Relaxed point defects in Zn3S5Be2 (Cm)

Each is one defect in a periodic cell, named by the atoms that it adds and removes. Nearby atoms may have rearranged, and its site needn't be the most stable one. Unless it was free, the lattice is the bulk crystal's, which may come from another functional.

Zn in place of one S atom (Be16S39Zn25, charge -2), relaxed in r2SCAN:
80
Lattice="1.0226 7.3037 -7.2674 -1.0226 7.3037 7.2674 13.0976 1.8259 0" pbc="T T T"
Zn 3.716 7.33 -6.828
Zn 8.764 7.309 -6.093
S 10.101 9.158 -5.893
Zn 0.776 5.481 -5.36
S 2.142 7.339 -5.145
Be 5.942 5.473 -4.653
Be 5.951 9.148 -4.651
S 7.089 7.305 -4.462
S 7.078 10.972 -4.416
Be 10.989 5.48 -3.994
Be 10.987 9.127 -3.99
S 12.124 7.303 -3.9
S 12.145 10.955 -3.783
Be 3.243 7.344 -3.335
S 4.387 5.484 -3.226
S 4.437 9.128 -3.18
Be 3.228 10.916 -3.246
Be 8.238 7.299 -2.676
S 9.38 5.465 -2.599
S 9.374 9.14 -2.597
Be 8.239 10.946 -2.627
S 9.417 12.758 -2.463
Zn 0.401 5.478 -1.98
Zn 0.344 1.905 -1.853
S 1.893 3.621 -1.786
S 1.89 7.335 -1.787
Zn 0.336 9.044 -1.837
Zn 0.395 12.772 -1.802
S 1.778 10.915 -1.68
Zn 5.474 5.49 -1.163
Zn 5.511 9.102 -1.128
Zn 5.51 12.777 -1.133
S 6.893 3.679 -0.992
S 6.913 7.287 -0.998
S 6.892 10.942 -0.992
Zn 10.344 6.04 -0.484
Zn 10.306 8.54 -0.471
Zn 10.582 1.959 -0.406
Zn 10.594 12.65 -0.421
S 11.83 3.921 -0.215
S 11.817 10.675 -0.204
S 11.877 14.61 -0.169
Zn 12.333 7.322 -0.077
Zn 2.628 3.685 0.425
Zn 2.621 7.26 0.424
Zn 2.698 10.927 0.444
S 4.075 1.855 0.691
S 4.081 5.478 0.696
S 4.077 9.089 0.698
S 4.068 12.78 0.684
Zn 7.695 3.678 1.199
Zn 7.7 7.288 1.227
Zn 7.701 10.95 1.192
S 9.091 12.763 1.365
S 9.057 5.47 1.463
S 9.032 9.132 1.467
Zn 12.805 3.736 1.87
Zn 12.811 10.853 1.872
Zn 12.743 7.296 2.105
S 1.113 10.916 2.123
S 1.193 3.632 2.246
S 1.197 7.305 2.252
Be 4.896 5.481 2.649
Be 4.93 9.109 2.629
S 6.057 10.945 2.843
S 6.072 7.289 2.889
Be 9.953 5.481 3.353
Be 9.943 9.126 3.353
S 11.12 10.952 3.478
S 11.038 7.307 3.675
Be 2.219 10.918 3.934
Be 2.206 7.339 4.028
S 3.353 5.477 4.122
S 3.408 9.127 4.093
Be 7.213 10.969 4.64
Be 7.238 7.301 4.692
S 8.39 9.153 4.81
S 0.746 7.331 5.583
Zn 4.488 9.159 6.14
S 5.865 7.312 6.284

Zn in place of one S atom (Be16S39Zn25, charge -4), loosely relaxed in r2SCAN:
80
Lattice="1.0226 7.3037 -7.2674 -1.0226 7.3037 7.2674 13.0976 1.8259 0" pbc="T T T"
Zn 3.723 7.333 -6.809
Zn 8.699 7.323 -6.099
S 10.038 9.163 -5.946
Zn 0.822 5.474 -5.409
Zn 13.814 10.962 -5.224
S 2.192 7.316 -5.084
Be 5.96 9.192 -4.655
Be 5.944 5.484 -4.646
S 7.064 7.324 -4.451
S 7.098 11.024 -4.444
S 12.025 7.27 -4.113
Be 10.922 9.142 -4.049
S 12.109 10.85 -3.668
Be 3.274 7.354 -3.257
S 4.426 5.494 -3.199
S 4.477 9.17 -3.189
Be 3.214 10.948 -3.194
Be 8.224 7.306 -2.666
S 9.364 5.48 -2.617
S 9.305 9.166 -2.644
Be 8.226 10.978 -2.649
S 9.413 12.802 -2.491
Zn 12.903 6.744 -2.053
Zn 0.478 12.711 -1.876
Zn 0.341 1.893 -1.765
S 1.894 3.635 -1.764
S 2.03 7.417 -1.709
Zn 12.793 9.503 -1.663
S 1.805 10.894 -1.701
Zn 5.519 1.884 -1.113
Zn 5.471 5.515 -1.13
Zn 5.504 9.098 -1.124
Zn 5.496 12.783 -1.135
S 6.905 3.706 -0.989
S 6.926 7.298 -0.976
S 6.879 10.954 -1.016
Zn 10.788 6.069 -0.672
Zn 10.361 8.704 -0.527
Zn 10.581 1.917 -0.406
Zn 10.569 12.834 -0.433
S 11.951 14.676 -0.236
S 11.89 3.732 -0.072
Zn 12.381 7.694 -0.104
S 11.809 11.031 -0.09
Zn 2.588 3.725 0.44
Zn 2.629 7.324 0.449
Zn 2.672 10.926 0.376
S 4.074 1.884 0.693
S 4.074 5.501 0.722
S 4.12 9.138 0.73
S 4.08 12.784 0.695
Zn 7.754 3.768 1.189
Zn 7.793 7.274 1.227
Zn 7.675 10.932 1.165
S 8.998 12.778 1.31
S 9.191 5.49 1.412
S 9.029 9.163 1.471
Zn 12.81 10.921 1.911
Zn -0.248 5.468 2.02
S 1.168 10.945 2.155
S 1.182 3.613 2.27
S 1.222 7.372 2.3
Be 4.907 5.514 2.645
Be 4.956 9.14 2.636
S 6.1 7.311 2.862
S 6.068 10.966 2.85
Be 9.889 12.758 3.203
Be 9.984 5.439 3.344
Be 9.974 9.131 3.333
S 11.112 10.965 3.533
S 11.102 7.294 3.585
Be 2.236 10.958 3.967
S 3.374 5.515 4.113
Be 2.237 7.381 4.058
S 3.438 9.164 4.11
Be 7.226 10.995 4.637
Be 7.242 7.323 4.665
S 8.403 9.157 4.798
S 0.781 7.334 5.596
S 5.853 7.323 6.258

Zn in place of one S atom (Be16S39Zn25, charge +3, atomic moments summing to 0.5 μB), relaxed in r2SCAN:
80
Lattice="1.0226 7.3037 -7.2674 -1.0226 7.3037 7.2674 13.0976 1.8259 0" pbc="T T T"
Zn 3.724 7.311 -6.799
Zn 8.468 7.59 -6.131
S 10.116 9.087 -5.859
Zn 0.791 5.47 -5.323
Zn 0.756 9.134 -5.341
S 2.14 7.307 -5.108
Be 5.908 5.487 -4.623
Be 5.914 9.15 -4.621
S 7.09 7.291 -4.381
S 7.103 10.951 -4.412
Be 10.972 9.13 -3.945
S 12.142 7.299 -3.777
S 12.119 10.953 -3.78
Be 11.173 5.528 -3.49
Be 3.198 7.309 -3.289
Be 3.194 10.963 -3.298
S 4.372 5.492 -3.173
S 4.353 9.137 -3.191
Be 8.246 7.325 -2.599
Be 8.242 10.939 -2.638
S 9.399 12.782 -2.565
S 9.417 5.483 -2.497
S 9.421 9.131 -2.511
Zn 0.444 9.143 -1.973
Zn 0.417 5.484 -1.856
Zn 0.492 1.838 -1.701
S 1.823 3.672 -1.703
S 1.787 7.317 -1.693
S 1.785 10.967 -1.7
Zn 5.453 9.127 -1.17
Zn 5.442 12.781 -1.152
Zn 5.496 5.478 -1.143
S 6.901 3.646 -0.988
S 6.887 7.327 -1.007
S 6.883 10.973 -1.03
Zn 10.721 12.858 -0.77
Zn 10.524 9.033 -0.506
Zn 10.52 5.472 -0.398
S 11.887 3.639 -0.193
S 11.925 7.285 -0.188
S 11.914 14.627 -0.161
S 11.863 10.951 -0.139
Zn 2.723 7.311 0.449
Zn 2.712 10.964 0.434
Zn 2.72 3.661 0.46
S 4.096 1.824 0.697
S 4.101 5.485 0.702
S 4.092 9.144 0.702
S 4.086 12.787 0.706
Zn 7.4 10.738 1.122
Zn 7.699 3.65 1.185
Zn 7.599 7.226 1.161
S 9.073 5.495 1.391
S 9.089 9.164 1.409
Zn 10.026 11.42 1.398
Zn -0.255 5.465 1.933
Zn -0.107 9.132 1.968
S 1.125 3.646 2.147
S 1.149 7.276 2.158
S 1.163 10.978 2.163
Be 4.912 5.473 2.643
Be 4.891 9.121 2.648
S 6.071 7.316 2.871
S 6.064 10.971 2.899
Be 9.969 5.484 3.273
Be 9.944 9.066 3.376
S 11.114 7.305 3.492
S 11.118 10.986 3.499
Be 2.198 7.298 3.984
Be 2.213 10.967 3.989
S 3.344 5.475 4.078
S 3.344 9.129 4.085
Be 7.219 7.322 4.646
Be 7.225 10.936 4.686
S 8.399 9.125 4.777
Zn -0.632 5.489 5.391
S 0.783 7.293 5.567
Zn 4.463 9.133 6.105
S 5.871 7.269 6.259
Zn 9.479 9.124 6.831

Zn in place of one S atom (Be16S39Zn25, charge -1, atomic moments summing to 0.6 μB), relaxed in r2SCAN:
80
Lattice="1.0226 7.3037 -7.2674 -1.0226 7.3037 7.2674 13.0976 1.8259 0" pbc="T T T"
Zn 3.703 7.316 -6.826
Zn 8.76 7.311 -6.088
S 10.124 9.142 -5.874
Zn 13.841 7.306 -5.352
S 2.129 7.328 -5.138
Be 5.933 5.472 -4.651
Be 5.949 9.142 -4.648
S 7.081 7.3 -4.462
S 7.081 10.968 -4.414
Be 10.997 5.478 -3.965
Be 10.994 9.128 -3.963
S 12.151 7.302 -3.78
S 12.142 10.956 -3.782
Be 3.237 7.337 -3.332
S 4.376 5.48 -3.217
S 4.424 9.126 -3.181
Be 3.227 10.919 -3.24
Be 8.216 7.298 -2.684
S 9.368 5.466 -2.594
S 9.362 9.138 -2.593
Be 8.239 10.961 -2.626
S 9.439 12.769 -2.473
Zn 0.54 5.485 -1.918
Zn 0.333 1.88 -1.847
S 1.885 3.606 -1.757
S 1.888 7.354 -1.757
Zn 0.327 9.071 -1.839
S 1.768 10.923 -1.689
Zn 5.482 5.481 -1.162
Zn 5.522 9.111 -1.138
Zn 5.506 12.777 -1.137
S 6.897 3.664 -0.997
S 6.909 7.285 -0.997
S 6.901 10.953 -0.99
Zn 10.24 6 -0.481
Zn 10.213 8.6 -0.475
Zn 10.576 1.956 -0.411
Zn 10.582 12.653 -0.416
S 11.819 3.928 -0.207
S 11.813 10.673 -0.204
S 11.877 14.609 -0.186
Zn 12.213 7.321 -0.113
Zn 2.684 3.661 0.431
Zn 2.677 7.296 0.435
Zn 2.69 10.939 0.438
S 4.088 1.827 0.687
S 4.083 5.482 0.697
S 4.096 9.119 0.696
S 4.067 12.779 0.683
Zn 7.692 3.642 1.192
Zn 7.656 7.289 1.239
Zn 7.696 10.976 1.199
S 9.105 12.778 1.391
S 9.024 5.468 1.459
S 9.005 9.13 1.465
Zn 12.796 3.713 1.875
Zn 12.801 10.896 1.87
Zn -0.146 5.471 2.065
S 1.107 10.931 2.124
S 1.208 3.606 2.222
S 1.205 7.34 2.224
Be 4.926 9.119 2.636
Be 4.896 5.476 2.652
S 6.055 7.291 2.903
S 6.057 10.95 2.85
Be 9.966 5.481 3.33
Be 9.962 9.122 3.329
S 11.112 7.302 3.532
S 11.122 10.95 3.48
Be 2.209 10.924 3.934
Be 2.198 7.334 4.031
S 3.342 5.477 4.115
S 3.391 9.13 4.092
Be 7.216 10.951 4.639
Be 7.245 7.299 4.69
S 8.412 9.138 4.794
Zn -0.652 5.466 5.421
S 0.735 7.323 5.579
Zn 4.495 9.139 6.127
S 5.876 7.301 6.285

Zn in place of one S atom (Be16S39Zn25, charge -3, atomic moments summing to 0.6 μB), relaxed in r2SCAN:
80
Lattice="1.0226 7.3037 -7.2674 -1.0226 7.3037 7.2674 13.0976 1.8259 0" pbc="T T T"
Zn 3.72 7.324 -6.844
Zn 8.72 7.313 -6.089
S 10.081 9.139 -5.919
Zn 0.788 5.467 -5.41
Zn 13.811 10.984 -5.249
S 2.176 7.321 -5.131
Be 5.949 5.47 -4.66
Be 5.961 9.168 -4.652
S 7.073 7.306 -4.45
S 7.084 11.005 -4.438
Be 10.98 5.465 -3.971
Be 10.963 9.109 -4.017
S 12.142 7.26 -3.92
S 12.111 10.86 -3.67
Be 3.292 7.354 -3.33
S 4.419 5.483 -3.217
S 4.463 9.156 -3.196
Be 3.2 10.949 -3.201
Be 8.229 7.287 -2.667
S 9.396 5.474 -2.554
S 9.3 9.155 -2.649
Be 8.221 10.976 -2.643
S 9.413 12.799 -2.471
Zn 0.557 5.488 -2.023
Zn 0.458 12.703 -1.886
Zn 0.328 1.892 -1.779
S 1.902 3.612 -1.751
S 1.996 7.378 -1.782
S 1.78 10.871 -1.714
Zn 12.66 9.642 -1.602
Zn 5.481 5.489 -1.151
Zn 5.515 9.107 -1.136
Zn 5.496 12.782 -1.146
S 6.909 3.68 -0.998
S 6.916 7.288 -0.988
S 6.894 10.957 -1
Zn 10.278 8.714 -0.535
Zn 10.581 1.969 -0.415
Zn 10.516 6.022 -0.402
Zn 10.543 12.876 -0.405
Zn 12.243 7.577 -0.267
S 11.934 14.71 -0.234
S 11.861 3.837 -0.108
S 11.76 11.044 -0.031
Zn 2.64 7.312 0.417
Zn 2.67 10.934 0.356
Zn 2.627 3.693 0.467
S 4.083 1.859 0.688
S 4.076 5.493 0.698
S 4.105 9.127 0.703
S 4.078 12.778 0.684
Zn 7.719 3.691 1.189
Zn 7.726 7.276 1.228
Zn 7.71 10.958 1.183
S 9.048 12.798 1.396
S 9.098 5.466 1.472
S 9.024 9.133 1.457
Zn 12.819 7.249 1.882
Zn -0.267 9.105 1.947
S 1.169 10.949 2.142
S 1.192 7.331 2.229
S 1.183 3.611 2.255
Be 4.896 5.502 2.636
Be 4.942 9.132 2.623
S 6.076 10.957 2.846
S 6.077 7.305 2.873
Be 9.982 9.103 3.328
Be 9.983 5.442 3.378
S 11.115 7.275 3.549
S 11.116 10.944 3.544
Be 2.239 10.942 3.944
Be 2.205 7.351 4.009
S 3.361 5.504 4.099
S 3.416 9.143 4.088
Be 7.242 10.984 4.635
Be 7.239 7.317 4.673
S 8.411 9.148 4.789
S 0.757 7.338 5.565
Zn 4.49 9.169 6.136
S 5.861 7.317 6.269

Be in place of one S atom (Be17S39Zn24, charge +2), relaxed in r2SCAN:
80
Lattice="1.0226 7.3037 -7.2674 -1.0226 7.3037 7.2674 13.0976 1.8259 0" pbc="T T T"
Zn 3.709 7.312 -6.817
Zn 8.54 7.482 -6.146
S 10.09 9.1 -5.861
Zn 13.83 7.317 -5.382
Zn 13.824 10.956 -5.344
S 2.124 7.307 -5.12
Be 5.956 5.476 -4.645
Be 5.916 9.165 -4.635
S 7.099 7.308 -4.403
S 7.094 10.971 -4.426
Be 10.954 9.141 -3.949
S 12.12 7.312 -3.785
S 12.105 10.962 -3.761
Be 11.115 5.534 -3.611
Be 3.193 7.314 -3.296
Be 3.18 10.962 -3.299
S 4.383 5.496 -3.197
S 4.361 9.145 -3.181
Be 8.246 7.341 -2.613
Be 8.213 11.007 -2.625
S 9.422 5.502 -2.494
S 9.406 9.153 -2.518
S 9.406 12.796 -2.453
Zn 0.39 5.487 -1.872
Zn 0.391 9.149 -1.929
Zn 0.27 12.738 -1.809
Zn 0.492 1.831 -1.705
S 1.81 3.673 -1.726
S 1.766 7.323 -1.698
S 1.756 10.965 -1.699
Zn 5.495 5.489 -1.161
Zn 5.461 12.778 -1.165
Zn 5.496 9.174 -1.143
S 6.906 3.669 -1.028
S 6.89 7.334 -1.015
S 6.906 10.992 -0.997
Zn 10.523 9.013 -0.52
Zn 10.504 5.467 -0.388
S 11.875 3.623 -0.215
S 11.925 7.269 -0.186
Zn 10.057 12.777 -0.168
S 11.767 10.971 -0.091
S 11.738 14.478 -0.145
Zn 2.704 3.667 0.447
Zn 2.718 7.323 0.441
Zn 2.712 10.976 0.423
S 4.077 1.833 0.684
S 4.089 5.491 0.684
S 4.087 9.154 0.686
S 4.081 12.802 0.69
Zn 7.62 7.255 1.148
Zn 7.918 11.378 1.062
Zn 7.681 3.66 1.161
S 9.066 5.496 1.427
S 9.093 9.215 1.389
Be 10.273 10.971 1.426
Zn 12.822 7.291 1.941
Zn -0.092 9.152 1.912
S 1.11 3.641 2.14
S 1.153 11.01 2.149
S 1.14 7.281 2.155
Be 4.91 5.49 2.627
Be 4.969 9.182 2.594
S 6.202 11.035 2.757
S 6.084 7.333 2.853
Be 9.911 9.06 3.345
Be 9.936 5.495 3.355
S 11.069 11.002 3.401
S 11.099 7.313 3.499
Be 2.192 7.306 3.979
Be 2.219 10.973 3.968
S 3.337 5.482 4.069
S 3.375 9.152 4.053
Be 7.227 7.306 4.643
Be 7.219 10.966 4.614
S 8.392 9.138 4.769
S 0.734 7.257 5.556
Zn 4.458 9.167 6.099
S 5.848 7.304 6.238
Zn 9.477 9.085 6.835

Be in place of one S atom (Be17S39Zn24, charge +4), relaxed in r2SCAN:
80
Lattice="1.0226 7.3037 -7.2674 -1.0226 7.3037 7.2674 13.0976 1.8259 0" pbc="T T T"
Zn 3.721 7.313 -6.798
Zn 8.402 7.679 -6.137
S 10.107 9.111 -5.866
Zn 13.833 10.989 -5.361
Zn 0.781 5.507 -5.318
S 2.125 7.342 -5.113
Be 5.888 5.508 -4.628
Be 5.887 9.173 -4.625
S 7.059 7.314 -4.381
S 7.085 10.971 -4.416
Be 10.958 9.147 -3.959
S 12.125 7.319 -3.784
S 12.1 10.974 -3.769
Be 11.16 5.569 -3.475
Be 3.241 3.689 -3.269
Be 3.19 7.327 -3.295
Be 3.179 10.983 -3.3
S 4.361 5.517 -3.175
S 4.332 9.159 -3.193
Be 8.222 7.337 -2.615
S 9.386 9.147 -2.554
Be 8.221 10.959 -2.649
S 9.38 12.8 -2.57
S 9.401 5.503 -2.514
Zn 0.523 9.139 -2.071
Zn 0.405 5.497 -1.863
S 1.818 3.695 -1.703
S 1.786 7.316 -1.687
S 1.763 10.989 -1.699
Zn 0.547 1.842 -1.631
Zn 5.477 5.492 -1.151
Zn 5.44 9.145 -1.186
Zn 5.418 12.805 -1.166
S 6.889 3.672 -0.986
S 6.879 7.346 -1.01
S 6.87 10.999 -1.037
Zn 10.778 12.883 -0.854
Zn 10.496 8.995 -0.608
Zn 10.506 5.49 -0.417
S 11.876 3.66 -0.22
S 11.911 7.302 -0.195
S 11.902 14.645 -0.157
S 11.752 10.977 -0.038
Zn 2.719 10.98 0.419
Zn 2.708 3.69 0.472
Zn 2.724 7.327 0.453
S 4.069 1.843 0.695
S 4.094 5.507 0.701
S 4.088 9.161 0.698
S 4.083 12.8 0.701
Zn 7.276 10.651 1.109
Zn 7.682 3.668 1.185
Zn 7.523 7.135 1.15
S 9.074 5.504 1.382
S 9.096 9.245 1.401
Be 10.555 10.611 1.521
Zn -0.271 5.477 1.929
Zn 0 9.19 2.019
S 1.104 3.667 2.147
S 1.141 7.282 2.157
S 1.186 11.044 2.162
Be 4.895 5.487 2.642
Be 4.864 9.142 2.655
S 6.056 7.341 2.876
S 6.037 10.988 2.915
Be 9.947 5.506 3.267
Be 9.896 9.048 3.424
S 11.074 11.009 3.44
S 11.095 7.323 3.49
Be 2.199 7.312 3.982
S 3.328 5.49 4.069
S 3.328 9.146 4.09
Be 7.197 7.34 4.655
Be 7.207 10.953 4.691
S 8.369 9.14 4.792
Zn -0.646 5.515 5.39
S 0.788 7.294 5.563
Zn 4.443 9.164 6.11
S 5.845 7.29 6.256
Zn 9.467 9.144 6.833

Be in place of one S atom (Be17S39Zn24, charge -2), relaxed in r2SCAN:
80
Lattice="1.0226 7.3037 -7.2674 -1.0226 7.3037 7.2674 13.0976 1.8259 0" pbc="T T T"
Zn 3.71 7.319 -6.824
Zn 8.783 7.314 -6.089
S 10.129 9.17 -5.896
Zn 13.835 7.311 -5.343
Zn 0.786 9.229 -5.324
S 2.138 7.327 -5.128
Be 5.958 5.476 -4.659
Be 5.928 9.131 -4.639
S 7.091 7.316 -4.467
S 7.066 10.944 -4.386
Be 11.008 5.507 -3.971
Be 10.968 9.124 -3.954
S 12.137 7.319 -3.827
S 12.152 10.968 -3.781
Be 3.192 7.301 -3.295
Be 3.229 10.943 -3.252
S 4.402 5.485 -3.216
S 4.391 9.109 -3.166
Be 8.253 7.365 -2.689
S 9.321 5.461 -2.647
Be 8.292 10.885 -2.61
S 9.44 9.113 -2.531
S 9.444 12.758 -2.464
Zn 0.408 1.922 -1.862
S 1.908 3.663 -1.763
Zn 0.359 9.077 -1.844
S 1.793 7.265 -1.742
Zn 13.294 7.28 -1.666
S 1.782 10.936 -1.687
Zn 5.503 5.494 -1.155
Zn 5.521 9.111 -1.139
Zn 5.534 12.761 -1.128
S 6.879 3.65 -1.012
S 6.928 7.299 -0.996
S 6.92 10.933 -0.984
Zn 9.994 6.114 -0.536
Zn 10.58 2.029 -0.41
Zn 10.591 12.672 -0.414
S 11.946 4.098 -0.168
S 11.87 10.699 -0.185
S 11.885 14.666 -0.187
Be 12.114 6.342 -0.118
Zn 11.127 8.27 -0.124
Zn 2.671 3.669 0.426
Zn 2.644 7.272 0.419
Zn 2.697 10.938 0.439
S 4.083 1.835 0.686
S 4.103 5.484 0.703
S 4.075 9.096 0.685
S 4.078 12.78 0.68
Zn 7.638 3.624 1.198
Zn 7.719 7.353 1.241
Zn 7.779 10.888 1.188
S 9.166 9.1 1.422
S 9.108 12.764 1.381
S 8.959 5.439 1.478
Zn 12.705 7.314 1.754
Zn 12.826 10.904 1.903
S 1.122 10.943 2.127
S 1.208 3.691 2.224
S 1.144 7.273 2.187
Be 4.922 9.106 2.621
Be 4.918 5.477 2.655
S 6.069 10.923 2.813
S 6.084 7.304 2.896
Be 9.97 5.497 3.331
Be 9.965 9.119 3.333
S 11.133 10.972 3.509
S 11.094 7.309 3.572
Be 2.217 10.941 3.945
Be 2.171 7.303 3.987
S 3.366 5.484 4.122
S 3.374 9.111 4.064
Be 7.192 10.949 4.614
Be 7.26 7.3 4.696
S 8.418 9.168 4.806
Zn -0.651 5.475 5.403
S 0.75 7.321 5.573
Zn 4.47 9.126 6.107
S 5.883 7.305 6.284

Be in place of one S atom (Be17S39Zn24, charge -4), loosely relaxed in r2SCAN:
80
Lattice="1.0226 7.3037 -7.2674 -1.0226 7.3037 7.2674 13.0976 1.8259 0" pbc="T T T"
Zn 3.699 7.32 -6.82
Zn 8.726 7.308 -6.08
S 10.068 9.142 -5.903
Zn 0.765 5.47 -5.333
Zn 13.84 10.991 -5.347
S 2.173 7.303 -5.098
Be 5.935 5.467 -4.639
Be 5.943 9.147 -4.646
S 7.073 7.298 -4.438
S 7.062 10.979 -4.428
Be 10.955 5.482 -3.993
Be 10.964 9.12 -3.991
S 12.086 7.296 -3.915
S 12.134 10.936 -3.756
Be 3.237 7.332 -3.279
Be 3.227 10.915 -3.251
S 4.4 5.48 -3.191
S 4.44 9.126 -3.168
S 9.371 5.456 -2.591
Be 8.253 7.29 -2.645
S 9.334 9.161 -2.623
Be 8.22 10.951 -2.639
S 9.394 12.781 -2.478
Zn 0.353 1.899 -1.817
S 1.872 3.629 -1.763
Zn 13.14 7.213 -1.783
S 1.865 7.293 -1.77
Zn 0.328 9.001 -1.797
S 1.794 10.917 -1.692
Zn 5.508 1.868 -1.114
Zn 5.489 5.489 -1.135
Zn 5.509 9.09 -1.114
Zn 5.501 12.772 -1.135
S 6.901 3.676 -0.983
S 6.921 7.288 -0.981
S 6.878 10.942 -0.994
Zn 10.833 5.952 -0.597
Zn 10.647 8.747 -0.637
Zn 10.544 12.812 -0.423
S 11.904 3.618 -0.155
S 11.932 14.636 -0.178
Be 12.125 7.464 -0.068
S 11.876 11.031 -0.149
Zn 2.581 3.686 0.423
Zn 2.546 7.244 0.423
Zn 2.676 10.917 0.446
S 4.064 1.849 0.698
S 4.06 5.478 0.695
S 4.058 9.076 0.699
S 4.066 12.771 0.691
Zn 7.728 3.72 1.215
Zn 7.83 7.298 1.207
Zn 7.704 10.911 1.201
S 9.124 5.455 1.422
S 9.083 9.166 1.436
S 9.04 12.771 1.36
Zn 12.648 7.23 1.86
Zn 12.808 10.884 1.914
S 1.143 10.934 2.168
S 1.181 3.616 2.253
S 1.168 7.306 2.263
Be 4.898 5.488 2.628
Be 4.927 9.101 2.619
S 6.092 7.29 2.843
S 6.04 10.939 2.845
Be 9.94 5.475 3.322
Be 9.946 9.126 3.32
S 11.11 10.963 3.513
S 11.053 7.295 3.624
Be 2.206 7.34 4.01
Be 2.216 10.923 3.982
S 3.365 5.481 4.11
S 3.419 9.123 4.103
Be 7.218 10.98 4.636
Be 7.221 7.305 4.658
S 8.377 9.137 4.789
Zn -0.62 5.468 5.405
S 0.779 7.315 5.577
S 5.852 7.31 6.274
Zn 9.518 9.159 6.848

Be in place of one S atom (Be17S39Zn24, charge +1, atomic moments summing to 0.6 μB), relaxed in r2SCAN:
80
Lattice="1.0226 7.3037 -7.2674 -1.0226 7.3037 7.2674 13.0976 1.8259 0" pbc="T T T"
Zn 3.725 7.315 -6.815
S 10.026 9.007 -5.86
Zn 13.834 7.313 -5.379
Zn 13.823 10.95 -5.372
S 2.128 7.306 -5.12
Be 5.961 5.491 -4.615
Be 5.922 9.157 -4.622
S 7.066 7.338 -4.392
S 7.088 10.976 -4.409
Be 10.927 9.132 -3.983
S 12.117 7.313 -3.791
S 12.101 10.952 -3.796
Be 11.084 5.545 -3.648
Be 3.195 7.316 -3.288
Be 3.181 10.967 -3.294
S 4.368 5.498 -3.183
S 4.355 9.157 -3.166
Be 8.211 7.352 -2.628
Be 8.208 11.011 -2.602
S 9.409 5.509 -2.501
S 9.401 9.153 -2.515
S 9.411 12.8 -2.46
Zn 0.375 5.479 -1.869
Zn 0.386 9.133 -1.95
Zn 0.455 1.822 -1.752
Zn 0.275 12.745 -1.834
S 1.793 3.661 -1.727
S 1.766 7.31 -1.705
S 1.751 10.962 -1.705
Zn 5.504 5.497 -1.155
Zn 5.511 12.803 -1.164
Zn 5.521 9.2 -1.132
S 6.905 3.677 -1.009
S 6.893 7.343 -0.996
S 6.941 11.009 -0.95
Zn 10.488 9.005 -0.501
Zn 10.469 5.446 -0.39
S 11.853 3.6 -0.231
S 11.898 7.25 -0.188
Zn 10.149 12.749 -0.204
S 11.769 14.482 -0.153
S 11.871 10.894 -0.135
Zn 2.701 3.666 0.444
Zn 2.72 7.329 0.438
Zn 2.724 10.987 0.417
S 4.075 1.844 0.689
S 4.086 5.493 0.688
S 4.088 9.158 0.691
S 4.095 12.807 0.691
Zn 7.943 11.805 1.085
Zn 7.677 3.595 1.182
Zn 7.641 7.297 1.167
Zn 7.688 14.343 1.199
Be 10.298 10.977 1.332
S 9.043 5.483 1.429
S 9.066 9.286 1.389
Zn 12.813 7.296 1.931
Zn -0.083 9.14 1.898
S 1.105 3.644 2.14
S 1.156 11.004 2.145
S 1.15 7.273 2.162
Be 4.914 5.497 2.634
Be 4.966 9.209 2.616
S 6.165 11.031 2.787
S 6.079 7.342 2.854
Be 9.929 5.491 3.343
Be 9.896 9.08 3.317
S 11.066 11.019 3.366
S 11.088 7.32 3.481
Be 2.196 7.306 3.99
Be 2.213 10.973 3.973
S 3.341 5.486 4.079
S 3.361 9.151 4.067
Be 7.194 10.964 4.611
Be 7.203 7.314 4.661
S 8.39 9.143 4.766
S 0.73 7.265 5.559
Zn 4.475 9.159 6.113
S 5.86 7.341 6.258
Zn 9.428 9.058 6.864

Be in place of one S atom (Be17S39Zn24, charge +3, atomic moments summing to 0.4 μB), relaxed in r2SCAN:
80
Lattice="1.0226 7.3037 -7.2674 -1.0226 7.3037 7.2674 13.0976 1.8259 0" pbc="T T T"
Zn 3.719 7.314 -6.803
Zn 8.458 7.607 -6.133
S 10.102 9.113 -5.868
Zn 13.832 10.973 -5.352
Zn 0.769 5.492 -5.341
S 2.127 7.324 -5.112
Be 5.913 5.494 -4.632
Be 5.898 9.17 -4.624
S 7.074 7.311 -4.386
S 7.087 10.97 -4.413
Be 10.957 9.14 -3.956
S 12.12 7.312 -3.793
S 12.102 10.964 -3.771
Be 11.119 5.543 -3.58
Be 3.19 7.323 -3.29
Be 3.18 10.972 -3.297
S 4.368 5.505 -3.181
S 4.346 9.154 -3.181
Be 8.231 7.336 -2.609
Be 8.22 10.974 -2.633
S 9.406 5.502 -2.504
S 9.399 9.147 -2.53
S 9.39 12.798 -2.535
Zn 0.448 9.148 -1.998
Zn 0.393 5.487 -1.875
Zn 0.511 1.832 -1.675
S 1.81 3.68 -1.714
S 1.769 7.32 -1.693
S 1.762 10.975 -1.696
Zn 5.484 5.49 -1.151
Zn 5.471 9.161 -1.16
Zn 5.447 12.788 -1.156
S 6.895 3.668 -0.997
S 6.883 7.34 -1.006
S 6.897 10.994 -1.007
Zn 10.506 8.999 -0.552
Zn 10.549 12.817 -0.603
Zn 10.505 5.478 -0.407
S 11.874 3.643 -0.215
S 11.92 7.282 -0.192
S 11.855 14.591 -0.158
S 11.773 10.945 -0.066
Zn 2.718 7.329 0.447
Zn 2.711 10.974 0.425
Zn 2.705 3.676 0.458
S 4.078 1.838 0.692
S 4.087 5.499 0.696
S 4.088 9.157 0.693
S 4.082 12.798 0.697
Zn 7.592 10.95 1.137
Zn 7.681 3.673 1.182
Zn 7.579 7.209 1.157
S 9.073 5.504 1.403
S 9.109 9.195 1.399
Be 10.298 10.923 1.445
Zn -0.269 5.475 1.932
Zn -0.074 9.156 1.972
S 1.109 3.657 2.145
S 1.142 7.282 2.158
S 1.161 11.009 2.156
Be 4.9 5.488 2.638
Be 4.91 9.153 2.626
S 6.067 7.333 2.867
S 6.099 11.002 2.856
Be 9.953 5.501 3.301
Be 9.922 9.065 3.378
S 11.064 11.01 3.411
S 11.103 7.319 3.492
Be 2.197 7.31 3.982
Be 2.212 10.98 3.983
S 3.335 5.485 4.078
S 3.349 9.148 4.072
Be 7.21 7.331 4.649
Be 7.21 10.961 4.665
S 8.384 9.141 4.771
Zn -0.678 5.48 5.408
S 0.769 7.279 5.562
Zn 4.45 9.161 6.103
S 5.853 7.295 6.254
Zn 9.468 9.121 6.823
